Relaxed surfaces of Hf6C2N5 (P-3m1)

Miller indices refer to the conventional cell with roughly a = 3.2 Å, c = 16.9 Å. A slab's termination, or an adsorbate's site, needn't be the most stable one. Unless it was free, the lattice is the bulk crystal's, which may come from another functional.

A (0001) slab (2 C, 6 Hf and 5 N atoms), relaxed in r2SCAN:
13
Lattice="3.247 0 0 -1.6235 2.812 0 0 0 30.4455" pbc="T T F"
N 0 0 7.602
Hf 0 1.875 8.359
C 1.624 0.937 10.067
Hf 0 0 11.107
N 0 1.875 12.707
Hf 1.624 0.937 13.907
N 0 0 15.223
Hf 0 1.875 16.538
N 1.624 0.937 17.739
Hf 0 0 19.338
C 0 1.875 20.378
Hf 1.624 0.937 22.087
N 0 0 22.843
